Relaxed structures from a DFT study of gaseous BF3(py); name: trifluoro(pyridine)boron

They can include metastable forms and fragments. An ion may have rearranged or come apart. Learned potentials proposed many of the starting structures.

The neutral form of BF3(py) (1 B, 5 C, 3 F, 5 H and 1 N atoms, singlet), relaxed in ωB97X-D3(BJ):
15
pbc="F F F"
B -1.2 -0.159 1.954
F -0.826 -1.344 2.55
F -0.848 0.962 2.675
F -2.514 -0.14 1.537
C 0.376 -1.113 0.09
C 1.095 -1.043 -1.097
C 1.095 0.154 -1.812
C 0.374 1.242 -1.317
C -0.318 1.095 -0.124
N -0.307 -0.061 0.551
H 0.327 -2.011 0.707
H 1.645 -1.918 -1.449
H 1.652 0.239 -2.749
H 0.348 2.196 -1.846
H -0.898 1.901 0.329

The cation of BF3(py) (1 B, 5 C, 3 F, 5 H and 1 N atoms, charge +1, doublet), relaxed in ωB97X-D3(BJ):
15
pbc="F F F"
B -1.854 -0.422 2.986
F -1.271 -1.442 2.367
F -1.725 0.774 2.427
F -2.521 -0.59 4.092
C 0.42 -1.133 -0.325
C 1.224 -0.972 -1.461
C 1.34 0.3 -2.031
C 0.669 1.399 -1.484
C -0.127 1.208 -0.348
N -0.15 -0.028 0.083
H 0.245 -2.069 0.215
H 1.738 -1.845 -1.871
H 1.965 0.438 -2.917
H 0.745 2.402 -1.912
H -0.698 1.98 0.178

The anion of BF3(py) (1 B, 5 C, 3 F, 5 H and 1 N atoms, charge -1, doublet), relaxed in ωB97X-D3(BJ):
15
pbc="F F F"
B 0.448 1.962 0.972
F 1.363 1.781 2.029
F 0.958 2.873 0.027
F -0.766 2.461 1.495
C 0.098 -0.57 1.026
C -0.216 -1.78 0.469
C -0.461 -1.901 -0.934
C -0.367 -0.692 -1.69
C -0.049 0.495 -1.084
N 0.207 0.591 0.275
H 0.292 -0.448 2.092
H -0.274 -2.655 1.124
H -0.715 -2.857 -1.398
H -0.548 -0.691 -2.77
H 0.032 1.431 -1.636

The neutral form of BF2(py) (1 B, 5 C, 2 F, 5 H and 1 N atoms, doublet), relaxed in ωB97X-D3(BJ):
14
pbc="F F F"
B 0.101 1.928 -1.241
F 1.081 2.811 -1.063
F -0.824 2.194 -2.161
C 1.025 0.435 0.495
C 0.966 -0.711 1.232
C -0.087 -1.645 1.058
C -1.074 -1.338 0.087
C -1.01 -0.191 -0.649
N 0.041 0.736 -0.472
H 1.817 1.176 0.599
H 1.756 -0.894 1.964
H -0.135 -2.562 1.646
H -1.911 -2.018 -0.091
H -1.747 0.08 -1.403

The cation of BF2(py) (1 B, 5 C, 2 F, 5 H and 1 N atoms, charge +1, singlet), relaxed in ωB97X-D3(BJ):
14
pbc="F F F"
B 0.765 -1.988 -0.941
F 0.717 -3.067 -0.216
F 1.219 -1.952 -2.16
C -0.246 -0.714 0.925
C -0.705 0.452 1.505
C -0.631 1.645 0.779
C -0.099 1.64 -0.516
C 0.344 0.447 -1.051
N 0.268 -0.704 -0.333
H -0.272 -1.681 1.43
H -1.115 0.424 2.517
H -0.987 2.58 1.221
H -0.027 2.554 -1.107
H 0.768 0.365 -2.053

The anion of BF2(py) (1 B, 5 C, 2 F, 5 H and 1 N atoms, charge -1, singlet), relaxed in ωB97X-D3(BJ):
14
pbc="F F F"
B 0.171 1.808 -1.317
F -0.75 2.108 -2.275
F 1.1 2.783 -1.118
C 1.187 0.24 0.338
C 0.765 -0.481 1.419
C -0.535 -1.073 1.468
C -1.175 -1.186 0.195
C -0.755 -0.466 -0.887
N 0.197 0.603 -0.657
H 2.205 0.604 0.186
H 1.493 -0.685 2.217
H -0.83 -1.713 2.304
H -1.96 -1.939 0.037
H -1.114 -0.602 -1.909
